Relaxed structures from a DFT study of HfCp(NMe2)3 adsorbed on Ge(100)-(2×1), with one H on each dimer atom

They can include metastable forms and reference structures, such as a clean host or a free molecule. Learned potentials proposed many of the starting structures, and made any amorphous part.

A slab (C11Ge56H47HfN3), relaxed in r2SCAN+rVV10 with the first 32 atoms held:
118
Lattice="11.3135 0 0 0 11.3135 0 0 0 35" pbc="T T F"
H 3.677 0.849 5.007
H 9.331 0.846 5
H 4.808 1.98 5.007
H 10.467 1.982 5
H 0.846 3.674 5
H 6.505 3.677 5.007
H 1.982 4.811 5
H 7.637 4.808 5.007
H 3.674 6.503 5
H 9.334 6.505 5.007
H 4.811 7.639 5
H 10.465 7.637 5.007
H 0.849 9.334 5.007
H 6.503 9.331 5
H 1.98 10.465 5.007
H 7.639 10.467 5
Ge 2.828 0 5.937
Ge 8.485 0 5.937
Ge 0 2.828 5.937
Ge 5.657 2.828 5.937
Ge 2.828 5.657 5.937
Ge 8.485 5.657 5.937
Ge 0 8.485 5.937
Ge 5.657 8.485 5.937
Ge 1.414 1.414 7.352
Ge 7.071 1.414 7.352
Ge 4.243 4.243 7.352
Ge 9.899 4.243 7.352
Ge 1.414 7.071 7.352
Ge 7.071 7.071 7.352
Ge 4.243 9.899 7.352
Ge 9.899 9.899 7.352
Ge 11.294 0.019 8.758
Ge 8.508 2.806 8.758
Ge 2.808 2.85 8.757
Ge 0.023 5.634 8.758
Ge 5.634 5.681 8.758
Ge 2.853 8.463 8.759
Ge 8.462 8.507 8.757
Ge 5.679 11.29 8.759
Ge 4.242 1.413 10.084
Ge 7.069 4.244 10.081
Ge 9.899 7.07 10.08
Ge 1.419 9.9 10.086
Ge 9.9 1.411 10.251
Ge 1.419 4.244 10.253
Ge 4.247 7.073 10.258
Ge 7.068 9.895 10.255
Ge 5.657 2.829 11.443
Ge 8.481 5.659 11.441
Ge 0.004 8.48 11.439
Ge 2.832 0.001 11.451
Ge 0.005 2.825 11.704
Ge 2.833 5.66 11.716
Ge 5.657 8.486 11.728
Ge 8.485 11.308 11.708
Ge 1.496 1.335 13.005
Ge 6.988 1.49 12.994
Ge 4.328 4.161 13.004
Ge 9.82 4.319 12.981
Ge 7.16 6.987 13.017
Ge 1.339 7.158 13.003
Ge 9.986 9.813 12.991
Ge 4.156 9.982 13.017
Ge 7.97 3.345 14.246
Ge 10.788 6.171 14.244
Ge 5.125 0.541 14.264
Ge 3.358 2.305 14.266
Ge 6.206 5.104 14.258
Ge 9.04 7.947 14.258
Ge 2.29 9.021 14.273
Ge 0.525 10.784 14.256
H 5.513 0.193 15.71
H 2.985 2.689 15.709
H 8.35 2.972 15.691
H 5.85 5.446 15.714
H 11.136 5.766 15.686
H 8.711 8.329 15.71
H 2.661 8.653 15.72
H 0.123 11.165 15.692
H 6.059 7.869 15.809
H 2.353 6.289 15.865
H 4.891 9.077 16.371
H 3.929 6.037 16.639
C 5.833 8.582 16.618
H 6.624 9.348 16.607
H 2.874 0.094 16.835
C 2.862 6.154 16.833
H 0.668 7.769 17.106
H 2.483 5.212 17.261
H 7.286 6.54 17.432
H 1.795 10.142 17.434
N 2.633 7.273 17.717
C 2.533 10.883 17.745
N 5.753 7.908 17.907
H 4.97 0.535 18.047
C 1.227 7.456 18.003
C 7.01 7.267 18.211
H 7.834 7.997 18.264
H 2.02 0.32 18.367
H 0.755 6.533 18.376
N 3.632 10.261 18.441
H 1.077 8.236 18.76
Hf 3.988 8.286 18.858
C 4.595 11.246 18.889
H 6.965 6.737 19.162
H 5.463 10.767 19.353
H 4.165 0.633 19.624
H 5.257 5.787 20.415
H 2.594 5.995 20.569
C 4.709 6.673 20.695
C 3.304 6.78 20.78
C 5.267 7.933 21.035
H 6.319 8.176 21.055
C 2.991 8.109 21.15
H 2 8.515 21.292
C 4.207 8.817 21.321
H 4.299 9.857 21.597

A slab (C11Ge56H47HfN3), relaxed in r2SCAN+rVV10 with the first 32 atoms held:
118
Lattice="11.3135 0 0 0 11.3135 0 0 0 35" pbc="T T F"
H 3.677 0.849 5.007
H 9.331 0.846 5
H 4.808 1.98 5.007
H 10.467 1.982 5
H 0.846 3.674 5
H 6.505 3.677 5.007
H 1.982 4.811 5
H 7.637 4.808 5.007
H 3.674 6.503 5
H 9.334 6.505 5.007
H 4.811 7.639 5
H 10.465 7.637 5.007
H 0.849 9.334 5.007
H 6.503 9.331 5
H 1.98 10.465 5.007
H 7.639 10.467 5
Ge 2.828 0 5.937
Ge 8.485 0 5.937
Ge 0 2.828 5.937
Ge 5.657 2.828 5.937
Ge 2.828 5.657 5.937
Ge 8.485 5.657 5.937
Ge 0 8.485 5.937
Ge 5.657 8.485 5.937
Ge 1.414 1.414 7.352
Ge 7.071 1.414 7.352
Ge 4.243 4.243 7.352
Ge 9.899 4.243 7.352
Ge 1.414 7.071 7.352
Ge 7.071 7.071 7.352
Ge 4.243 9.899 7.352
Ge 9.899 9.899 7.352
Ge 11.29 0.021 8.757
Ge 8.506 2.808 8.759
Ge 2.805 2.855 8.756
Ge 0.02 5.636 8.758
Ge 5.634 5.68 8.758
Ge 2.851 8.463 8.759
Ge 8.464 8.506 8.759
Ge 5.679 11.29 8.757
Ge 4.242 1.417 10.075
Ge 7.07 4.246 10.086
Ge 9.898 7.07 10.088
Ge 1.411 9.897 10.082
Ge 9.897 1.413 10.252
Ge 1.414 4.248 10.253
Ge 4.244 7.072 10.256
Ge 7.07 9.896 10.253
Ge 2.825 0.007 11.431
Ge 5.656 2.826 11.44
Ge 8.477 5.664 11.453
Ge 0.004 8.478 11.45
Ge 11.31 2.833 11.705
Ge 2.828 5.662 11.717
Ge 5.658 8.484 11.719
Ge 8.483 11.309 11.711
Ge 1.492 1.338 12.988
Ge 6.985 1.492 12.999
Ge 4.324 4.158 12.995
Ge 9.816 4.326 12.997
Ge 7.151 6.991 13.028
Ge 1.34 7.159 13.021
Ge 9.979 9.811 12.998
Ge 4.152 9.987 12.984
Ge 5.111 0.532 14.245
Ge 0.53 10.788 14.24
Ge 3.352 2.3 14.254
Ge 7.958 3.351 14.255
Ge 6.187 5.107 14.263
Ge 10.787 6.178 14.266
Ge 9.028 7.952 14.276
Ge 2.308 9.036 14.267
H 5.79 8.679 15.648
H 5.465 0.146 15.687
H 2.976 2.674 15.7
H 8.334 2.974 15.7
H 5.8 5.437 15.713
H 11.149 5.779 15.708
H 8.674 8.337 15.724
H 2.716 8.738 15.719
H 0.125 11.187 15.672
H 4.627 7.63 16.475
H 0.606 8.164 16.568
C 5.532 8.222 16.621
H 2.387 6.501 16.862
H 6.352 7.53 16.872
H 6.924 10.435 16.904
H 1.841 0.255 17.258
H 4.396 0.969 17.614
C 0.786 8.518 17.598
N 5.353 9.223 17.648
H 0.546 9.579 17.623
C 6.58 9.966 17.839
C 2.432 6.843 17.91
N 2.145 8.267 18.012
C 2.383 0.219 18.192
H 0.066 7.982 18.237
H 7.395 9.308 18.179
H 3.426 6.61 18.3
C 3.73 0.603 18.38
H 1.702 6.248 18.478
H 6.458 10.753 18.585
Hf 3.666 9.406 18.796
C 1.874 11.094 19.441
H 0.876 10.728 19.629
C 4.06 0.384 19.737
H 6.251 8.018 19.962
H 5.018 0.571 20.201
N 4.209 8.229 20.374
C 2.909 11.194 20.395
C 5.528 7.766 20.739
H 5.545 6.673 20.874
H 2.228 8.2 21.081
C 3.23 7.876 21.38
H 2.845 10.923 21.438
H 3.189 6.787 21.533
H 5.876 8.209 21.686
H 3.453 8.332 22.358

A slab (C11Ge56H47HfN3), relaxed in r2SCAN+rVV10 with the first 32 atoms held:
118
Lattice="11.3135 0 0 0 11.3135 0 0 0 35" pbc="T T F"
H 3.677 0.849 5.007
H 9.331 0.846 5
H 4.808 1.98 5.007
H 10.467 1.982 5
H 0.846 3.674 5
H 6.505 3.677 5.007
H 1.982 4.811 5
H 7.637 4.808 5.007
H 3.674 6.503 5
H 9.334 6.505 5.007
H 4.811 7.639 5
H 10.465 7.637 5.007
H 0.849 9.334 5.007
H 6.503 9.331 5
H 1.98 10.465 5.007
H 7.639 10.467 5
Ge 2.828 0 5.937
Ge 8.485 0 5.937
Ge 0 2.828 5.937
Ge 5.657 2.828 5.937
Ge 2.828 5.657 5.937
Ge 8.485 5.657 5.937
Ge 0 8.485 5.937
Ge 5.657 8.485 5.937
Ge 1.414 1.414 7.352
Ge 7.071 1.414 7.352
Ge 4.243 4.243 7.352
Ge 9.899 4.243 7.352
Ge 1.414 7.071 7.352
Ge 7.071 7.071 7.352
Ge 4.243 9.899 7.352
Ge 9.899 9.899 7.352
Ge 11.291 0.021 8.759
Ge 8.507 2.808 8.758
Ge 2.805 2.853 8.757
Ge 0.021 5.636 8.758
Ge 5.633 5.679 8.759
Ge 2.851 8.462 8.758
Ge 8.465 8.506 8.759
Ge 5.679 11.289 8.755
Ge 4.243 1.413 10.075
Ge 7.071 4.244 10.084
Ge 9.902 7.072 10.087
Ge 1.415 9.896 10.085
Ge 9.9 1.417 10.252
Ge 1.414 4.248 10.254
Ge 4.238 7.069 10.257
Ge 7.07 9.897 10.252
Ge 2.827 0.006 11.437
Ge 5.657 2.821 11.438
Ge 8.48 5.664 11.447
Ge 0.01 8.478 11.454
Ge 8.485 0 11.705
Ge 0 2.836 11.711
Ge 2.825 5.657 11.724
Ge 5.655 8.482 11.712
Ge 1.499 1.341 12.997
Ge 6.993 1.494 12.997
Ge 4.328 4.152 12.992
Ge 9.812 4.33 12.999
Ge 7.143 6.986 13.012
Ge 1.333 7.152 13.035
Ge 9.98 9.819 12.99
Ge 4.16 9.986 12.99
Ge 0.521 10.797 14.249
Ge 5.131 0.525 14.254
Ge 3.369 2.291 14.258
Ge 7.95 3.361 14.254
Ge 6.176 5.113 14.259
Ge 10.763 6.19 14.273
Ge 9.009 7.967 14.257
Ge 2.295 9.046 14.261
H 2.582 5.24 15.572
H 5.507 0.137 15.697
H 3.005 2.658 15.704
H 8.338 2.981 15.695
H 5.768 5.439 15.704
H 11.1 5.803 15.724
H 8.655 8.373 15.699
H 2.684 8.737 15.716
H 0.145 11.173 15.694
H 3.729 6.467 16.134
C 2.863 5.871 16.434
H 6.099 7.79 16.359
H 7.857 5.987 16.604
H 2.019 6.56 16.603
H 5.295 3.365 16.988
H 1.673 3.635 17.162
C 5.952 7.66 17.443
H 6.636 2.398 17.625
N 3.156 5.075 17.6
C 7.548 5.892 17.659
H 4.929 7.982 17.668
H 4.963 1.824 17.79
C 5.602 2.721 17.819
N 6.169 6.286 17.846
C 2.006 4.285 17.985
H 7.694 4.853 17.96
H 6.641 8.353 17.95
H 8.233 6.525 18.244
H 1.143 4.914 18.264
H 2.241 3.638 18.836
Hf 4.728 5.295 18.906
N 5.495 3.417 19.095
H 3.37 7.987 19.816
H 6.968 2.233 20.029
H 5.316 1.635 20.214
C 5.925 2.551 20.167
C 3.789 7.132 20.327
H 2.032 5.775 20.521
H 5.928 7.696 20.591
C 3.079 5.965 20.705
C 5.133 6.981 20.742
H 5.854 3.052 21.132
C 3.986 5.088 21.332
C 5.26 5.713 21.351
H 3.755 4.106 21.717
H 6.17 5.297 21.756

A slab (C11Ge56H47HfN3), relaxed in r2SCAN+rVV10 with the first 32 atoms held:
118
Lattice="11.3135 0 0 0 11.3135 0 0 0 35" pbc="T T F"
H 3.677 0.849 5.007
H 9.331 0.846 5
H 4.808 1.98 5.007
H 10.467 1.982 5
H 0.846 3.674 5
H 6.505 3.677 5.007
H 1.982 4.811 5
H 7.637 4.808 5.007
H 3.674 6.503 5
H 9.334 6.505 5.007
H 4.811 7.639 5
H 10.465 7.637 5.007
H 0.849 9.334 5.007
H 6.503 9.331 5
H 1.98 10.465 5.007
H 7.639 10.467 5
Ge 2.828 0 5.937
Ge 8.485 0 5.937
Ge 0 2.828 5.937
Ge 5.657 2.828 5.937
Ge 2.828 5.657 5.937
Ge 8.485 5.657 5.937
Ge 0 8.485 5.937
Ge 5.657 8.485 5.937
Ge 1.414 1.414 7.352
Ge 7.071 1.414 7.352
Ge 4.243 4.243 7.352
Ge 9.899 4.243 7.352
Ge 1.414 7.071 7.352
Ge 7.071 7.071 7.352
Ge 4.243 9.899 7.352
Ge 9.899 9.899 7.352
Ge 11.292 0.02 8.758
Ge 8.505 2.809 8.758
Ge 2.807 2.852 8.757
Ge 0.021 5.635 8.756
Ge 5.633 5.681 8.759
Ge 2.854 8.463 8.758
Ge 8.462 8.506 8.759
Ge 5.678 11.288 8.756
Ge 4.242 1.41 10.078
Ge 7.067 4.244 10.086
Ge 9.898 7.068 10.085
Ge 1.419 9.899 10.083
Ge 9.896 1.412 10.249
Ge 1.418 4.25 10.25
Ge 4.246 7.075 10.26
Ge 7.06 9.89 10.255
Ge 2.832 0 11.447
Ge 5.655 2.82 11.44
Ge 0.009 8.477 11.439
Ge 8.475 5.664 11.45
Ge 0.002 2.831 11.696
Ge 2.832 5.663 11.717
Ge 5.651 8.484 11.738
Ge 8.475 11.306 11.699
Ge 1.496 1.344 12.987
Ge 6.981 1.48 12.997
Ge 4.324 4.153 12.995
Ge 9.819 4.32 12.981
Ge 7.153 6.987 13.036
Ge 1.341 7.161 13.017
Ge 9.976 9.812 12.972
Ge 4.147 9.986 13.026
Ge 7.973 3.332 14.24
Ge 10.786 6.173 14.245
Ge 0.499 10.808 14.23
Ge 5.109 0.545 14.273
Ge 3.346 2.309 14.266
Ge 6.204 5.081 14.252
Ge 9.043 7.956 14.26
Ge 2.268 9.046 14.286
H 6.009 9.083 15.641
H 0.078 11.221 15.649
H 5.487 0.189 15.721
H 2.967 2.697 15.706
H 8.349 2.963 15.686
H 5.831 5.375 15.711
H 11.137 5.764 15.685
H 8.733 8.358 15.711
H 4.932 7.691 15.808
H 2.611 8.705 15.75
H 3.349 6.156 16.105
C 5.733 8.243 16.301
H 6.614 7.585 16.355
H 2.355 11.117 16.794
C 3.147 6.119 17.166
H 1.051 6.845 17.282
H 0.355 9.57 17.311
H 6.587 10.412 17.51
N 5.332 8.712 17.606
C 1.928 6.47 17.786
C 2.682 10.911 17.827
H 3.771 10.985 17.845
H 5.068 5.38 18.021
C 4.049 5.704 18.175
C 6.383 9.548 18.162
H 7.331 8.993 18.257
C 0.796 9.534 18.32
N 2.24 9.604 18.284
H 2.273 0.399 18.46
Hf 3.647 8.17 18.65
H 0.456 8.617 18.802
H 0.375 10.381 18.881
H 6.104 9.922 19.147
C 2.07 6.269 19.178
C 3.382 5.794 19.419
H 1.319 6.46 19.931
H 3.799 5.55 20.385
H 5.815 7.37 20.436
N 4.206 8.726 20.525
H 2.744 10.157 20.951
C 5.32 8.04 21.147
C 3.568 9.64 21.445
H 6.081 8.752 21.501
H 4.279 10.397 21.812
H 5.007 7.438 22.015
H 3.17 9.121 22.33

A slab (C11Ge56H47HfN3), relaxed in r2SCAN+rVV10 with the first 32 atoms held:
118
Lattice="11.3135 0 0 0 11.3135 0 0 0 35" pbc="T T F"
H 3.677 0.849 5.007
H 9.331 0.846 5
H 4.808 1.98 5.007
H 10.467 1.982 5
H 0.846 3.674 5
H 6.505 3.677 5.007
H 1.982 4.811 5
H 7.637 4.808 5.007
H 3.674 6.503 5
H 9.334 6.505 5.007
H 4.811 7.639 5
H 10.465 7.637 5.007
H 0.849 9.334 5.007
H 6.503 9.331 5
H 1.98 10.465 5.007
H 7.639 10.467 5
Ge 2.828 0 5.937
Ge 8.485 0 5.937
Ge 0 2.828 5.937
Ge 5.657 2.828 5.937
Ge 2.828 5.657 5.937
Ge 8.485 5.657 5.937
Ge 0 8.485 5.937
Ge 5.657 8.485 5.937
Ge 1.414 1.414 7.352
Ge 7.071 1.414 7.352
Ge 4.243 4.243 7.352
Ge 9.899 4.243 7.352
Ge 1.414 7.071 7.352
Ge 7.071 7.071 7.352
Ge 4.243 9.899 7.352
Ge 9.899 9.899 7.352
Ge 11.289 0.024 8.758
Ge 8.502 2.811 8.754
Ge 2.807 2.851 8.758
Ge 0.026 5.636 8.757
Ge 5.634 5.68 8.762
Ge 2.852 8.461 8.757
Ge 8.462 8.507 8.758
Ge 5.677 11.29 8.758
Ge 4.246 1.418 10.085
Ge 7.071 4.242 10.087
Ge 9.896 7.066 10.081
Ge 1.415 9.899 10.079
Ge 9.893 1.421 10.247
Ge 1.424 4.252 10.256
Ge 4.239 7.074 10.259
Ge 7.06 9.891 10.254
Ge 2.828 0.001 11.44
Ge 8.482 5.659 11.448
Ge 11.308 8.486 11.436
Ge 5.649 2.839 11.452
Ge 8.468 0.008 11.696
Ge 11.307 2.845 11.698
Ge 2.851 5.646 11.732
Ge 5.666 8.465 11.729
Ge 1.493 1.355 12.976
Ge 6.991 1.509 12.999
Ge 4.415 4.223 13.042
Ge 9.806 4.319 13.005
Ge 7.101 6.905 13.025
Ge 1.325 7.151 12.997
Ge 9.96 9.824 12.975
Ge 4.16 9.982 13.006
Ge 5.113 0.552 14.25
Ge 3.358 2.34 14.218
Ge 8.977 7.957 14.212
Ge 2.247 9.056 14.23
Ge 0.494 10.82 14.223
Ge 7.909 3.401 14.252
Ge 10.762 6.2 14.252
Ge 6.146 5.192 14.548
H 8.386 2.899 15.646
H 5.479 0.175 15.708
H 2.94 2.666 15.676
H 11.138 5.841 15.71
H 8.638 8.373 15.668
H 2.545 8.728 15.71
H 0.134 11.178 15.682
H 3.232 6.343 15.829
H 4.769 8.244 16.135
H 5.417 6.034 16.428
C 3.449 6.012 16.849
H 3.373 4.926 16.886
H 5.908 3.353 17.087
N 4.822 6.428 17.231
H 7.919 6.956 17.212
C 4.964 7.899 17.153
H 4.533 2.298 17.343
H 8.131 4.304 17.32
H 5.974 8.194 17.434
H 2.72 6.461 17.523
H 4.249 8.373 17.826
C 5.389 2.758 17.851
C 7.907 6.368 18.119
H 6.068 1.957 18.174
C 8.033 4.959 18.176
N 4.949 3.586 18.969
Hf 5.74 5.436 19.008
C 7.799 6.853 19.442
H 3.265 2.424 19.473
C 7.994 4.568 19.534
H 3.138 5.5 19.614
H 7.681 7.888 19.73
C 4.182 2.823 19.927
H 8.057 3.556 19.904
H 2.86 7.143 20.211
H 4.757 1.965 20.305
C 7.837 5.74 20.318
C 3.388 6.203 20.418
N 4.83 6.408 20.515
H 3.901 3.441 20.782
H 2.981 5.784 21.348
H 7.765 5.771 21.394
H 4.658 8.279 21.467
C 5.147 7.304 21.602
H 6.22 7.473 21.666
H 4.803 6.9 22.564
